Relaxed surfaces of Sc7B2N5H2 (R3m)

Miller indices refer to the conventional cell with roughly a = 3.2 Å, c = 58.5 Å. A slab's termination, or an adsorbate's site, needn't be the most stable one. Unless it was free, the lattice is the bulk crystal's, which may come from another functional.

A (0 1 -1 11) slab (10 B, 10 H, 25 N and 35 Sc atoms), relaxed in r2SCAN with the first 30 atoms held:
80
Lattice="3.186 0 0 1.593 21.8458 0 0 0 27.2896" pbc="T T F"
N 3.186 17.495 11.412
Sc 1.593 15.917 11.625
N 3.186 14.334 11.836
Sc 1.593 12.784 12.064
H 3.186 3.385 12.341
N 3.186 11.172 12.259
B 3.186 7.622 12.479
Sc 1.593 9.654 12.503
Sc 1.593 2.193 12.756
N 3.186 0.7 13.013
Sc 3.186 20.909 13.196
Sc 3.186 5.217 13.298
B 1.593 7.134 13.262
N 1.593 19.38 13.435
Sc 3.186 17.775 13.634
H 1.593 4.016 13.708
N 1.593 16.218 13.858
Sc 3.186 14.64 14.071
N 1.593 13.056 14.281
Sc 3.186 11.506 14.509
N 1.593 9.894 14.704
H 1.593 2.107 14.786
B 1.593 6.344 14.925
Sc 3.186 8.376 14.949
Sc 3.186 0.916 15.201
N 3.186 21.268 15.459
Sc 1.593 19.631 15.641
Sc 1.593 3.939 15.744
B 3.186 5.857 15.708
N 3.186 18.102 15.88
H 3.186 5.854 7.071
Sc 1.593 4.61 7.858
B 3.186 9.809 7.923
N 3.186 3.215 8.111
B 1.593 9.601 8.298
Sc 1.593 1.553 8.403
Sc 3.186 7.557 8.411
N 3.186 0.074 8.584
H 1.593 6.434 8.749
Sc 3.186 20.311 8.835
N 1.593 18.777 9.019
Sc 3.186 17.211 9.255
N 1.593 15.64 9.449
Sc 3.186 14.115 9.68
H 1.593 4.611 9.826
N 1.593 12.522 9.897
B 1.593 8.821 10.024
Sc 3.186 11.08 10.002
Sc 3.186 3.472 10.32
N 1.593 1.945 10.541
Sc 3.186 0.34 10.785
Sc 1.593 6.454 10.83
B 3.186 8.375 10.79
N 3.186 20.638 10.979
Sc 1.593 19.054 11.213
H 3.186 5.27 11.264
Sc 1.593 16.494 16.065
H 3.186 2.735 16.213
N 3.186 14.946 16.308
Sc 1.593 13.361 16.498
N 3.186 11.799 16.737
Sc 1.593 10.229 16.921
N 3.186 8.654 17.164
H 3.186 0.834 17.297
Sc 1.593 7.089 17.334
B 3.186 5.102 17.37
Sc 3.186 21.383 17.689
N 1.593 19.978 17.865
Sc 3.186 18.304 18.035
B 1.593 4.603 18.092
Sc 3.186 2.668 18.214
N 1.593 16.82 18.265
Sc 3.186 15.207 18.455
N 1.593 13.664 18.695
H 1.593 1.394 18.93
Sc 3.186 12.1 18.878
N 1.593 10.503 19.13
Sc 3.186 9.003 19.291
N 1.593 7.334 19.582
Sc 3.186 5.934 19.653

A (0001) slab (2 B, 2 H, 5 N and 7 Sc atoms), relaxed in r2SCAN with the first 8 atoms held:
16
Lattice="3.186 0 0 -1.593 2.7591 0 0 0 33.0692" pbc="T T F"
Sc 1.593 0.92 11.888
N 0 1.839 13.121
Sc 0 0 14.46
N 1.593 0.92 15.728
Sc 0 1.839 17.034
N 0 0 18.333
Sc 1.593 0.92 19.61
N 0 1.839 20.94
H 0 0 7.309
Sc 1.593 0.92 8.356
B 0 1.839 9.988
B 0 0 10.08
Sc 0 0 22.164
N 1.593 0.92 23.582
Sc 0 1.839 24.712
H 0 0 25.77

A (01-18) slab (8 B, 8 H, 20 N and 28 Sc atoms), relaxed in r2SCAN with the first 27 atoms held:
64
Lattice="3.186 0 0 0 20.7129 0 0 0 27.2171" pbc="T T F"
Sc 0 5.75 11.388
N 0 16.683 11.608
N 1.593 4.26 11.806
Sc 1.593 15.205 12.03
Sc 0 2.69 12.193
B 0 13.184 12.246
N 1.593 1.17 12.6
H 0 8.961 12.608
Sc 0 20.341 12.997
B 1.593 12.793 13.081
Sc 1.593 7.826 13.161
Sc 0 10.893 13.343
N 1.593 18.793 13.393
N 0 6.374 13.593
Sc 0 17.281 13.803
H 1.593 9.749 13.892
Sc 1.593 4.77 13.968
N 1.593 15.703 14.187
N 0 3.28 14.385
Sc 0 14.225 14.609
Sc 1.593 1.709 14.772
B 1.593 12.204 14.825
N 0 0.19 15.179
H 1.593 7.98 15.188
Sc 1.593 19.361 15.577
Sc 0 6.846 15.74
B 0 11.813 15.66
H 0 10.923 7.073
Sc 1.593 9.721 8.019
Sc 0 12.853 8.283
N 0 8.32 8.416
H 1.593 11.61 8.707
Sc 1.593 6.705 8.886
N 0 5.235 9.253
Sc 1.593 3.662 9.693
B 1.593 13.842 9.731
H 1.593 9.866 9.961
N 0 2.163 10.071
Sc 1.593 0.598 10.49
B 0 13.666 10.506
Sc 0 8.801 10.582
Sc 1.593 11.73 10.787
N 0 19.794 10.869
N 1.593 7.314 10.976
H 0 10.665 11.329
Sc 1.593 18.238 11.263
Sc 1.593 9.911 16.045
N 0 17.854 15.981
N 1.593 5.416 16.103
Sc 1.593 16.336 16.352
Sc 0 3.791 16.493
H 0 8.668 16.662
N 0 14.811 16.78
N 1.593 2.318 16.892
Sc 1.593 13.336 17.107
Sc 0 0.742 17.284
B 0 11.331 17.443
N 1.593 19.959 17.7
Sc 0 18.424 18.085
B 1.593 11.192 18.201
N 1.593 16.906 18.502
Sc 0 15.418 18.87
N 1.593 13.867 19.32
Sc 0 12.424 19.619
